Relaxed structures: P6/mmm MgB2(10-10) on I4/mmm Na2HgO2(001)

9 cells of MgB2(10-10) on 9 of Na2HgO2(001), with [1-211] along [010]; the film is strained by +4.6% and +0.1% in the plane and −0.5% along its normal. The learned potential PET-MAD placed the film on the substrate, for up to three pairs of terminations. DFT then relaxed up to 6 Å on each side of the interface, with the rest of the substrate held and the rest of the film rigid, and the same atoms of each slab alone.

The interface (90 B, 27 Hg, 45 Mg, 54 Na and 54 O atoms), relaxed in r2SCAN+rVV10:
270
Lattice="-10.047 0 0 -3.349 -10.047 0 0 0 46.08" pbc="T T F"
Na -11.714 -8.373 6.791
Na -8.365 -8.373 6.791
Na -5.016 -8.373 6.791
Na -11.714 -5.024 6.791
Na -8.365 -5.024 6.791
Na -5.016 -5.024 6.791
Na -8.365 -1.675 6.791
Na -5.016 -1.675 6.791
Na -1.667 -1.675 6.791
O -10.037 -6.699 7.111
O -6.688 -6.699 7.111
O -3.339 -6.699 7.111
O -10.037 -3.35 7.111
O -6.688 -3.35 7.111
O -3.339 -3.35 7.111
O -10.037 -0.001 7.111
O -6.688 -0.001 7.111
O -3.339 -0.001 7.111
Hg -13.39 -10.044 9.104
Hg -10.041 -10.044 9.104
Hg -6.691 -10.044 9.104
Hg -10.041 -6.696 9.104
Hg -6.691 -6.696 9.104
Hg -3.342 -6.696 9.104
Hg -10.041 -3.347 9.104
Hg -6.691 -3.347 9.104
Hg -3.342 -3.347 9.104
O -10.05 -6.699 11.086
O -6.701 -6.699 11.086
O -3.351 -6.699 11.086
O -10.05 -3.35 11.086
O -6.701 -3.35 11.086
O -3.351 -3.35 11.086
O -6.701 -0.001 11.086
O -3.352 -0.001 11.086
O -0.003 -0.001 11.086
Na -11.722 -8.373 11.447
Na -8.373 -8.373 11.447
Na -5.024 -8.373 11.447
Na -8.373 -5.024 11.447
Na -5.024 -5.024 11.447
Na -1.674 -5.024 11.447
Na -8.373 -1.675 11.447
Na -5.024 -1.675 11.447
Na -1.675 -1.675 11.447
Na -10.047 -6.698 13.373
Na -6.698 -6.698 13.373
Na -3.349 -6.698 13.373
Na -10.047 -3.349 13.373
Na -6.698 -3.349 13.373
Na -3.349 -3.349 13.373
Na -6.698 0 13.373
Na -3.349 0 13.373
Na 0 0 13.373
O -11.722 -8.373 13.743
O -8.373 -8.373 13.743
O -5.024 -8.373 13.743
O -8.373 -5.024 13.743
O -5.024 -5.024 13.743
O -1.675 -5.024 13.743
O -8.373 -1.675 13.743
O -5.024 -1.675 13.743
O -1.675 -1.675 13.743
Hg -11.722 -8.373 15.738
Hg -8.373 -8.373 15.738
Hg -5.024 -8.373 15.738
Hg -8.373 -5.024 15.738
Hg -5.024 -5.024 15.738
Hg -1.674 -5.024 15.738
Hg -8.373 -1.675 15.738
Hg -5.024 -1.675 15.738
Hg -1.675 -1.675 15.738
O -11.722 -8.373 17.733
O -8.373 -8.373 17.733
O -5.024 -8.373 17.733
O -8.373 -5.024 17.733
O -5.024 -5.024 17.733
O -1.674 -5.024 17.733
O -8.373 -1.675 17.733
O -5.024 -1.675 17.733
O -1.675 -1.675 17.733
Na -10.047 -6.698 18.103
Na -6.698 -6.698 18.103
Na -3.349 -6.698 18.103
Na -10.047 -3.349 18.103
Na -6.698 -3.349 18.103
Na -3.349 -3.349 18.103
Na -6.698 0 18.103
Na -3.349 0 18.103
Na 0 0 18.103
Na -11.725 -8.413 20.025
Na -5.005 -8.394 20.033
Na -4.984 -4.997 19.977
Na -1.708 -5.035 19.986
Na -4.996 -1.675 20.031
Na -1.712 -1.665 20.023
Na -8.368 -8.358 20.066
Na -8.383 -5.002 20.114
Na -8.374 -1.727 20.097
O -10.066 -6.724 20.396
O -3.289 -6.731 20.363
O -10.007 -3.363 20.42
O -6.766 -3.349 20.36
O -6.692 -0.015 20.419
O -6.692 -10.036 20.476
O -6.766 -6.704 20.469
O -3.35 -3.353 20.464
O -0.015 -0.018 20.498
Hg -10.271 -6.694 22.344
Hg -10.814 -3.353 22.305
Hg -6.143 -3.433 22.322
Hg -9.897 -10.024 22.382
Hg -6.566 -9.94 22.449
Hg -3.426 -6.673 22.45
Hg -6.135 -6.59 22.43
Hg -9.938 -0.046 22.469
Hg -3.447 -3.404 22.639
O -10.449 -6.634 24.329
O -9.757 -9.929 24.36
O -6.467 -9.804 24.439
O -9.808 -0.07 24.469
Na -9.021 -4.918 24.638
Na -8.317 -8.158 24.896
Na -11.46 -8.561 24.963
Na -8.017 -1.389 25.026
Na -4.722 -8.513 25.058
Na -4.702 -1.263 25.094
Na -2.11 -5.198 25.238
Na -5.4 -4.527 25.244
Na -1.455 -1.675 25.163
O -4.233 -6.376 25.902
O -7.39 -5.724 25.861
O -10.348 -3.771 25.941
O -3.329 -3.167 25.903
O -6.397 -2.587 25.943
B -7.375 -5.541 27.137
B -4.393 -6.468 27.191
B -10.354 -4.131 27.186
B -3.314 -3.226 27.198
B -6.279 -2.328 27.208
B -5.568 -9.917 27.634
B -9.314 -1.008 27.638
B -8.527 -8.843 27.668
B -11.456 -7.659 27.662
B -7.047 -9.378 28.027
B -9.988 -8.249 28.033
B -0.747 -0.433 28.029
B -7.882 -1.579 28.133
B -2.847 -7.107 28.156
B -5.869 -5.977 28.201
B -8.896 -4.85 28.183
B -1.858 -3.771 28.234
B -4.843 -2.725 28.237
Mg -4.957 -8.139 29.013
Mg -7.952 -7.042 29.031
Mg -10.927 -5.882 29.018
Mg -3.87 -4.891 29.046
Mg -6.86 -3.815 29.042
Mg -5.789 -0.577 29.004
Mg -12.068 -9.361 29.095
Mg -9.853 -2.719 29.106
Mg -2.798 -1.624 29.05
B -7.051 -9.362 29.923
B -10.011 -8.248 29.935
B -2.918 -7.125 29.915
B -5.915 -6.009 29.871
B -8.882 -4.897 29.859
B -1.856 -3.772 29.895
B -4.811 -2.679 29.895
B -7.816 -1.548 29.905
B -0.737 -0.423 29.931
B -5.563 -9.915 30.761
B -8.531 -8.808 30.759
B -11.482 -7.676 30.797
B -4.405 -6.566 30.813
B -7.407 -5.446 30.824
B -10.399 -4.332 30.839
B -3.34 -3.232 30.844
B -6.336 -2.115 30.816
B -9.301 -0.994 30.8
Mg -10.574 -9.922 31.692
Mg -3.514 -8.802 31.692
Mg -6.488 -7.696 31.69
Mg -9.46 -6.58 31.693
Mg -2.388 -5.465 31.705
Mg -5.372 -4.344 31.707
Mg -8.349 -3.22 31.704
Mg -1.285 -2.091 31.706
Mg -4.258 -0.979 31.694
B -5.557 -9.921 32.564
B -8.534 -8.805 32.564
B -11.511 -7.689 32.564
B -4.441 -6.572 32.564
B -7.418 -5.456 32.564
B -10.395 -4.34 32.564
B -3.324 -3.223 32.564
B -6.301 -2.107 32.564
B -9.278 -0.991 32.564
B -7.046 -9.363 33.445
B -10.023 -8.247 33.445
B -2.952 -7.131 33.445
B -5.929 -6.014 33.445
B -8.906 -4.898 33.445
B -1.836 -3.781 33.445
B -4.813 -2.665 33.445
B -7.79 -1.549 33.445
B -0.72 -0.433 33.445
Mg -12.069 -9.363 34.326
Mg -4.999 -8.247 34.326
Mg -7.976 -7.131 34.326
Mg -10.953 -6.014 34.326
Mg -3.883 -4.898 34.326
Mg -6.86 -3.781 34.326
Mg -9.837 -2.665 34.326
Mg -2.766 -1.549 34.326
Mg -5.743 -0.433 34.326
B -7.046 -9.363 35.206
B -10.023 -8.246 35.206
B -2.953 -7.13 35.206
B -5.93 -6.014 35.206
B -8.906 -4.897 35.206
B -1.836 -3.781 35.206
B -4.813 -2.665 35.206
B -7.79 -1.548 35.206
B -0.72 -0.432 35.206
B -5.557 -9.921 36.059
B -8.534 -8.805 36.059
B -11.511 -7.689 36.059
B -4.441 -6.572 36.059
B -7.418 -5.456 36.059
B -10.394 -4.34 36.059
B -3.324 -3.223 36.059
B -6.301 -2.107 36.059
B -9.278 -0.991 36.059
Mg -10.582 -9.92 36.908
Mg -3.512 -8.803 36.908
Mg -6.489 -7.687 36.908
Mg -9.465 -6.571 36.908
Mg -2.395 -5.455 36.908
Mg -5.372 -4.338 36.908
Mg -8.349 -3.222 36.908
Mg -1.279 -2.106 36.908
Mg -4.256 -0.989 36.908
B -5.557 -9.921 37.858
B -8.534 -8.805 37.858
B -11.511 -7.689 37.858
B -4.441 -6.573 37.858
B -7.418 -5.456 37.858
B -10.395 -4.34 37.858
B -3.325 -3.224 37.858
B -6.301 -2.107 37.858
B -9.278 -0.991 37.858
B -7.045 -9.363 38.613
B -10.022 -8.247 38.613
B -2.951 -7.13 38.613
B -5.928 -6.014 38.613
B -8.905 -4.898 38.613
B -1.835 -3.781 38.613
B -4.812 -2.665 38.613
B -7.789 -1.549 38.613
B -0.719 -0.432 38.613
Mg -12.072 -9.361 39.527
Mg -5.002 -8.245 39.527
Mg -7.979 -7.128 39.527
Mg -10.956 -6.012 39.527
Mg -3.886 -4.896 39.527
Mg -6.863 -3.779 39.527
Mg -9.84 -2.663 39.527
Mg -2.77 -1.546 39.527
Mg -5.747 -0.43 39.527

The strained slab of P6/mmm MgB2(10-10) alone (90 B and 45 Mg atoms), relaxed in r2SCAN+rVV10:
135
Lattice="-10.047 0 0 -3.349 -10.047 0 0 0 25.6" pbc="T T F"
B -5.557 -9.932 6.818
B -8.534 -8.815 6.818
B -11.511 -7.699 6.818
B -4.441 -6.583 6.818
B -7.418 -5.466 6.818
B -10.395 -4.35 6.818
B -3.325 -3.233 6.818
B -6.302 -2.117 6.818
B -9.279 -1.001 6.818
B -7.046 -9.373 7.246
B -10.023 -8.257 7.246
B -2.953 -7.141 7.246
B -5.93 -6.024 7.246
B -8.907 -4.908 7.246
B -1.836 -3.792 7.246
B -4.813 -2.675 7.246
B -7.79 -1.559 7.246
B -0.72 -0.443 7.246
Mg -12.07 -9.373 8.304
Mg -5 -8.257 8.304
Mg -7.976 -7.141 8.304
Mg -10.953 -6.024 8.304
Mg -3.883 -4.908 8.304
Mg -6.86 -3.792 8.304
Mg -9.837 -2.675 8.304
Mg -2.767 -1.559 8.304
Mg -5.744 -0.443 8.304
B -7.046 -9.374 9.148
B -10.023 -8.257 9.148
B -2.953 -7.141 9.148
B -5.93 -6.024 9.148
B -8.906 -4.908 9.148
B -1.836 -3.792 9.148
B -4.813 -2.675 9.148
B -7.79 -1.559 9.148
B -0.72 -0.443 9.148
B -5.558 -9.932 9.999
B -8.534 -8.815 9.999
B -11.511 -7.699 9.999
B -4.441 -6.583 9.999
B -7.418 -5.466 9.999
B -10.395 -4.35 9.999
B -3.325 -3.234 9.999
B -6.302 -2.117 9.999
B -9.278 -1.001 9.999
Mg -10.581 -9.932 10.926
Mg -3.511 -8.815 10.926
Mg -6.488 -7.699 10.926
Mg -9.465 -6.583 10.926
Mg -2.395 -5.466 10.926
Mg -5.372 -4.35 10.926
Mg -8.348 -3.234 10.926
Mg -1.278 -2.117 10.926
Mg -4.255 -1.001 10.926
B -5.558 -9.932 11.786
B -8.535 -8.815 11.786
B -11.511 -7.699 11.786
B -4.441 -6.583 11.786
B -7.418 -5.466 11.786
B -10.395 -4.35 11.786
B -3.325 -3.234 11.786
B -6.302 -2.117 11.786
B -9.279 -1.001 11.786
B -7.046 -9.373 12.667
B -10.023 -8.257 12.667
B -2.953 -7.141 12.667
B -5.93 -6.024 12.667
B -8.907 -4.908 12.667
B -1.837 -3.792 12.667
B -4.814 -2.675 12.667
B -7.79 -1.559 12.667
B -0.72 -0.443 12.667
Mg -12.07 -9.373 13.548
Mg -5 -8.257 13.548
Mg -7.976 -7.141 13.548
Mg -10.953 -6.024 13.548
Mg -3.883 -4.908 13.548
Mg -6.86 -3.792 13.548
Mg -9.837 -2.675 13.548
Mg -2.767 -1.559 13.548
Mg -5.744 -0.443 13.548
B -7.046 -9.373 14.429
B -10.023 -8.257 14.429
B -2.953 -7.14 14.429
B -5.93 -6.024 14.429
B -8.907 -4.907 14.429
B -1.837 -3.791 14.429
B -4.814 -2.675 14.429
B -7.791 -1.558 14.429
B -0.721 -0.442 14.429
B -5.558 -9.932 15.281
B -8.534 -8.815 15.281
B -11.511 -7.699 15.281
B -4.441 -6.583 15.281
B -7.418 -5.466 15.281
B -10.395 -4.35 15.281
B -3.325 -3.233 15.281
B -6.302 -2.117 15.281
B -9.279 -1.001 15.281
Mg -10.582 -9.93 16.13
Mg -3.512 -8.814 16.13
Mg -6.489 -7.697 16.13
Mg -9.466 -6.581 16.13
Mg -2.396 -5.465 16.13
Mg -5.373 -4.348 16.13
Mg -8.35 -3.232 16.13
Mg -1.279 -2.116 16.13
Mg -4.256 -0.999 16.13
B -5.558 -9.932 17.08
B -8.535 -8.815 17.08
B -11.511 -7.699 17.08
B -4.441 -6.583 17.08
B -7.418 -5.466 17.08
B -10.395 -4.35 17.08
B -3.325 -3.234 17.08
B -6.302 -2.117 17.08
B -9.279 -1.001 17.08
B -7.045 -9.373 17.835
B -10.022 -8.257 17.835
B -2.952 -7.141 17.835
B -5.929 -6.024 17.835
B -8.906 -4.908 17.835
B -1.836 -3.792 17.835
B -4.813 -2.675 17.835
B -7.79 -1.559 17.835
B -0.719 -0.443 17.835
Mg -12.073 -9.371 18.749
Mg -5.003 -8.255 18.749
Mg -7.98 -7.138 18.749
Mg -10.957 -6.022 18.749
Mg -3.886 -4.906 18.749
Mg -6.863 -3.789 18.749
Mg -9.84 -2.673 18.749
Mg -2.77 -1.557 18.749
Mg -5.747 -0.44 18.749

The interface (90 B, 27 Hg, 45 Mg, 54 Na and 54 O atoms), relaxed in r2SCAN+rVV10:
270
Lattice="-10.047 0 0 -3.349 -10.047 0 0 0 46.08" pbc="T T F"
Na -11.714 -8.373 7.119
Na -8.365 -8.373 7.119
Na -5.016 -8.373 7.119
Na -11.714 -5.024 7.119
Na -8.365 -5.024 7.119
Na -5.016 -5.024 7.119
Na -8.365 -1.675 7.119
Na -5.016 -1.675 7.119
Na -1.667 -1.675 7.119
O -10.037 -6.699 7.439
O -6.688 -6.699 7.439
O -3.339 -6.699 7.439
O -10.037 -3.35 7.439
O -6.688 -3.35 7.439
O -3.339 -3.35 7.439
O -10.037 -0.001 7.439
O -6.688 -0.001 7.439
O -3.339 -0.001 7.439
Hg -13.39 -10.044 9.431
Hg -10.041 -10.044 9.431
Hg -6.691 -10.044 9.431
Hg -10.041 -6.696 9.431
Hg -6.691 -6.696 9.431
Hg -3.342 -6.696 9.431
Hg -10.041 -3.347 9.431
Hg -6.691 -3.347 9.431
Hg -3.342 -3.347 9.431
O -10.05 -6.699 11.414
O -6.701 -6.699 11.414
O -3.351 -6.699 11.414
O -10.05 -3.35 11.414
O -6.701 -3.35 11.414
O -3.351 -3.35 11.414
O -6.701 -0.001 11.414
O -3.352 -0.001 11.414
O -0.003 -0.001 11.414
Na -11.722 -8.373 11.775
Na -8.373 -8.373 11.775
Na -5.024 -8.373 11.775
Na -8.373 -5.024 11.775
Na -5.024 -5.024 11.775
Na -1.674 -5.024 11.775
Na -8.373 -1.675 11.775
Na -5.024 -1.675 11.775
Na -1.675 -1.675 11.775
Na -10.047 -6.698 13.7
Na -6.698 -6.698 13.7
Na -3.349 -6.698 13.7
Na -10.047 -3.349 13.7
Na -6.698 -3.349 13.7
Na -3.349 -3.349 13.7
Na -6.698 0 13.7
Na -3.349 0 13.7
Na 0 0 13.7
O -11.722 -8.373 14.071
O -8.373 -8.373 14.071
O -5.024 -8.373 14.071
O -8.373 -5.024 14.071
O -5.024 -5.024 14.071
O -1.675 -5.024 14.071
O -8.373 -1.675 14.071
O -5.024 -1.675 14.071
O -1.675 -1.675 14.071
Hg -11.722 -8.373 16.066
Hg -8.373 -8.373 16.066
Hg -5.024 -8.373 16.066
Hg -8.373 -5.024 16.066
Hg -5.024 -5.024 16.066
Hg -1.674 -5.024 16.066
Hg -8.373 -1.675 16.066
Hg -5.024 -1.675 16.066
Hg -1.675 -1.675 16.066
O -11.722 -8.373 18.061
O -8.373 -8.373 18.061
O -5.024 -8.373 18.061
O -8.373 -5.024 18.061
O -5.024 -5.024 18.061
O -1.674 -5.024 18.061
O -8.373 -1.675 18.061
O -5.024 -1.675 18.061
O -1.675 -1.675 18.061
Na -10.047 -6.698 18.431
Na -6.698 -6.698 18.431
Na -3.349 -6.698 18.431
Na -10.047 -3.349 18.431
Na -6.698 -3.349 18.431
Na -3.349 -3.349 18.431
Na -6.698 0 18.431
Na -3.349 0 18.431
Na 0 0 18.431
Na -5.08 -8.432 20.349
Na -11.685 -8.414 20.357
Na -8.368 -8.441 20.364
Na -8.352 -5.026 20.376
Na -5.05 -5.015 20.377
Na -1.679 -5.026 20.367
Na -8.32 -1.616 20.354
Na -5.026 -1.601 20.365
Na -1.716 -1.639 20.354
O -6.687 -10.04 20.645
O -6.707 -0.009 20.643
O -3.373 -6.714 20.726
O -10.041 -3.348 20.73
O -0.002 -0.005 20.68
O -10.04 -6.668 20.769
O -3.361 -3.381 20.768
O -6.697 -6.682 20.85
O -6.706 -3.357 20.865
Hg -0.021 -0.007 22.645
Hg -9.959 -9.869 22.748
Hg -3.577 -6.769 22.681
Hg -9.839 -3.283 22.681
Hg -6.809 -6.786 22.833
Hg -10.056 -6.593 22.753
Hg -3.333 -3.433 22.754
Hg -6.564 -3.207 22.843
Hg -3.44 -0.14 22.755
Na -11.9 -8.274 24.587
Na -1.502 -1.836 24.606
O -3.625 -6.84 24.746
Na -1.825 -5.178 24.686
O -9.704 -3.159 24.714
O -0.026 -0.002 24.667
Na -5.301 -8.675 24.845
Na -8.237 -4.879 24.829
Na -8.603 -8.238 24.917
O -6.851 -6.736 24.937
O -10.138 -6.532 24.857
Na -5.13 -5.106 24.859
O -3.241 -3.49 24.866
O -6.511 -3.222 24.944
Na -4.751 -1.744 24.925
Na -8.073 -1.308 24.866
O -6.5 -9.4 26.677
Mg -3.849 -7.055 26.709
Mg -9.543 -2.956 26.653
O -6.853 -0.482 26.671
Mg -10.158 -6.008 26.857
Mg -3.18 -3.923 26.89
Mg -7.107 -6.617 26.976
Mg -6.253 -3.308 26.974
Mg -8.348 -9.973 27.298
Mg -11.273 -8.882 27.31
Mg -2.053 -0.991 27.296
B -5.141 -5.467 27.966
B -8.22 -4.432 27.969
B -6.298 -8.926 28.06
B -9.199 -7.774 28.099
B -12.164 -6.623 28.084
B -1.182 -3.232 28.095
B -4.149 -2.112 28.094
B -7.052 -0.955 28.056
B -3.319 -9.95 28.254
B -4.78 -9.369 28.819
B -3.639 -6.007 28.801
B -6.68 -4.947 28.756
B -9.711 -3.864 28.807
B -2.641 -2.683 28.85
B -8.563 -0.499 28.825
B -7.744 -8.289 28.87
B -10.706 -7.185 28.852
B -5.607 -1.599 28.864
Mg -5.7 -7.137 29.691
Mg -8.7 -6.056 29.721
Mg -1.65 -4.935 29.728
Mg -4.654 -3.825 29.717
Mg -7.651 -2.741 29.686
Mg -2.775 -8.22 29.785
Mg -10.569 -1.644 29.783
Mg -3.527 -0.494 29.85
Mg -9.822 -9.385 29.852
B -3.682 -6.032 30.622
B -6.676 -4.938 30.605
B -9.667 -3.839 30.623
B -4.783 -9.39 30.663
B -7.759 -8.27 30.663
B -10.743 -7.178 30.671
B -2.607 -2.694 30.673
B -5.591 -1.609 30.661
B -8.565 -0.483 30.663
B -3.325 -9.96 31.507
B -6.287 -8.833 31.495
B -9.256 -7.722 31.514
B -12.239 -6.607 31.496
B -5.181 -5.488 31.478
B -8.169 -4.388 31.479
B -1.111 -3.264 31.495
B -4.095 -2.155 31.512
B -7.061 -1.043 31.495
Mg -8.349 -9.961 32.395
Mg -11.326 -8.845 32.395
Mg -4.256 -7.728 32.395
Mg -7.233 -6.612 32.395
Mg -10.21 -5.496 32.395
Mg -3.14 -4.379 32.395
Mg -6.117 -3.263 32.395
Mg -9.093 -2.147 32.395
Mg -2.023 -1.03 32.395
B -3.326 -9.961 33.276
B -6.303 -8.845 33.276
B -9.28 -7.728 33.276
B -2.209 -6.612 33.276
B -5.186 -5.496 33.276
B -8.163 -4.379 33.276
B -1.093 -3.263 33.276
B -4.07 -2.147 33.276
B -7.047 -1.03 33.276
B -4.814 -9.403 34.157
B -7.791 -8.287 34.157
B -10.768 -7.17 34.157
B -3.698 -6.054 34.157
B -6.675 -4.938 34.157
B -9.652 -3.821 34.157
B -2.581 -2.705 34.157
B -5.558 -1.588 34.157
B -8.535 -0.472 34.157
Mg -9.839 -9.402 35.009
Mg -2.769 -8.286 35.009
Mg -5.746 -7.169 35.009
Mg -8.723 -6.053 35.009
Mg -1.653 -4.937 35.009
Mg -4.63 -3.82 35.009
Mg -7.607 -2.704 35.009
Mg -0.537 -1.588 35.009
Mg -3.514 -0.471 35.009
B -4.814 -9.402 35.905
B -7.791 -8.286 35.905
B -10.768 -7.17 35.905
B -3.698 -6.053 35.905
B -6.675 -4.937 35.905
B -9.652 -3.821 35.905
B -2.581 -2.704 35.905
B -5.558 -1.588 35.905
B -8.535 -0.472 35.905
B -3.324 -9.962 36.766
B -6.301 -8.845 36.766
B -9.278 -7.729 36.766
B -2.208 -6.613 36.766
B -5.185 -5.496 36.766
B -8.162 -4.38 36.766
B -1.092 -3.264 36.766
B -4.069 -2.147 36.766
B -7.045 -1.031 36.766
Mg -8.349 -9.96 37.589
Mg -11.326 -8.844 37.589
Mg -4.255 -7.727 37.589
Mg -7.232 -6.611 37.589
Mg -10.209 -5.495 37.589
Mg -3.139 -4.378 37.589
Mg -6.116 -3.262 37.589
Mg -9.093 -2.146 37.589
Mg -2.023 -1.029 37.589
B -3.326 -9.96 38.629
B -6.303 -8.844 38.629
B -9.28 -7.727 38.629
B -2.21 -6.611 38.629
B -5.187 -5.495 38.629
B -8.164 -4.378 38.629
B -1.094 -3.262 38.629
B -4.071 -2.146 38.629
B -7.048 -1.029 38.629
B -4.814 -9.4 39.09
B -7.79 -8.284 39.09
B -10.767 -7.168 39.09
B -3.697 -6.051 39.09
B -6.674 -4.935 39.09
B -9.651 -3.819 39.09
B -2.581 -2.702 39.09
B -5.558 -1.586 39.09
B -8.535 -0.47 39.09

The strained slab of P6/mmm MgB2(10-10) alone (90 B and 45 Mg atoms), relaxed in r2SCAN+rVV10:
135
Lattice="-10.047 0 0 -3.349 -10.047 0 0 0 25.6" pbc="T T F"
Mg -8.351 -9.965 6.761
Mg -11.328 -8.849 6.761
Mg -4.258 -7.732 6.761
Mg -7.235 -6.616 6.761
Mg -10.211 -5.5 6.761
Mg -3.141 -4.383 6.761
Mg -6.118 -3.267 6.761
Mg -9.095 -2.151 6.761
Mg -2.025 -1.034 6.761
B -3.328 -9.965 7.732
B -6.304 -8.849 7.732
B -9.281 -7.732 7.732
B -2.211 -6.616 7.732
B -5.188 -5.5 7.732
B -8.165 -4.383 7.732
B -1.095 -3.267 7.731
B -4.072 -2.151 7.732
B -7.049 -1.034 7.732
B -4.816 -9.407 8.475
B -7.793 -8.29 8.475
B -10.77 -7.174 8.475
B -3.699 -6.058 8.475
B -6.677 -4.941 8.475
B -9.654 -3.825 8.475
B -2.583 -2.709 8.475
B -5.56 -1.593 8.475
B -8.537 -0.476 8.475
Mg -9.839 -9.407 9.425
Mg -2.769 -8.291 9.425
Mg -5.746 -7.174 9.425
Mg -8.723 -6.058 9.425
Mg -1.653 -4.942 9.425
Mg -4.63 -3.825 9.425
Mg -7.607 -2.709 9.425
Mg -0.537 -1.593 9.425
Mg -3.513 -0.476 9.425
B -4.816 -9.407 10.295
B -7.793 -8.291 10.294
B -10.77 -7.174 10.295
B -3.7 -6.058 10.294
B -6.676 -4.942 10.294
B -9.653 -3.825 10.295
B -2.583 -2.709 10.295
B -5.56 -1.593 10.294
B -8.537 -0.476 10.294
B -3.327 -9.965 11.165
B -6.304 -8.849 11.165
B -9.281 -7.733 11.165
B -2.211 -6.616 11.164
B -5.188 -5.5 11.165
B -8.165 -4.384 11.165
B -1.095 -3.267 11.164
B -4.072 -2.151 11.165
B -7.048 -1.035 11.165
Mg -8.351 -9.965 12.053
Mg -11.328 -8.849 12.053
Mg -4.258 -7.733 12.053
Mg -7.234 -6.616 12.053
Mg -10.211 -5.5 12.053
Mg -3.141 -4.384 12.053
Mg -6.118 -3.267 12.053
Mg -9.095 -2.151 12.053
Mg -2.025 -1.035 12.053
B -3.327 -9.965 12.934
B -6.304 -8.849 12.934
B -9.281 -7.733 12.934
B -2.211 -6.616 12.934
B -5.188 -5.5 12.934
B -8.165 -4.384 12.934
B -1.095 -3.267 12.934
B -4.072 -2.151 12.934
B -7.048 -1.035 12.934
B -4.816 -9.407 13.815
B -7.793 -8.291 13.815
B -10.77 -7.175 13.815
B -3.699 -6.058 13.815
B -6.676 -4.942 13.815
B -9.653 -3.826 13.815
B -2.583 -2.709 13.815
B -5.56 -1.593 13.815
B -8.537 -0.477 13.815
Mg -9.841 -9.406 14.667
Mg -2.771 -8.29 14.667
Mg -5.748 -7.174 14.667
Mg -8.725 -6.057 14.667
Mg -1.655 -4.941 14.667
Mg -4.631 -3.825 14.667
Mg -7.608 -2.708 14.667
Mg -0.538 -1.592 14.667
Mg -3.515 -0.476 14.667
B -4.816 -9.407 15.563
B -7.793 -8.29 15.563
B -10.77 -7.174 15.563
B -3.699 -6.058 15.563
B -6.676 -4.941 15.563
B -9.653 -3.825 15.563
B -2.583 -2.709 15.563
B -5.56 -1.592 15.563
B -8.537 -0.476 15.563
B -3.326 -9.966 16.424
B -6.303 -8.85 16.424
B -9.28 -7.733 16.424
B -2.21 -6.617 16.424
B -5.187 -5.501 16.424
B -8.164 -4.384 16.424
B -1.093 -3.268 16.424
B -4.07 -2.152 16.424
B -7.047 -1.035 16.424
Mg -8.35 -9.964 17.247
Mg -11.327 -8.848 17.247
Mg -4.257 -7.732 17.247
Mg -7.234 -6.615 17.247
Mg -10.211 -5.499 17.247
Mg -3.141 -4.383 17.247
Mg -6.118 -3.266 17.247
Mg -9.095 -2.15 17.247
Mg -2.025 -1.034 17.247
B -3.328 -9.964 18.287
B -6.305 -8.848 18.287
B -9.282 -7.731 18.287
B -2.212 -6.615 18.287
B -5.189 -5.499 18.287
B -8.166 -4.383 18.287
B -1.095 -3.266 18.287
B -4.072 -2.15 18.287
B -7.049 -1.034 18.287
B -4.815 -9.405 18.748
B -7.792 -8.289 18.748
B -10.769 -7.172 18.748
B -3.699 -6.056 18.748
B -6.676 -4.939 18.748
B -9.653 -3.823 18.748
B -2.583 -2.707 18.748
B -5.56 -1.591 18.748
B -8.536 -0.474 18.748
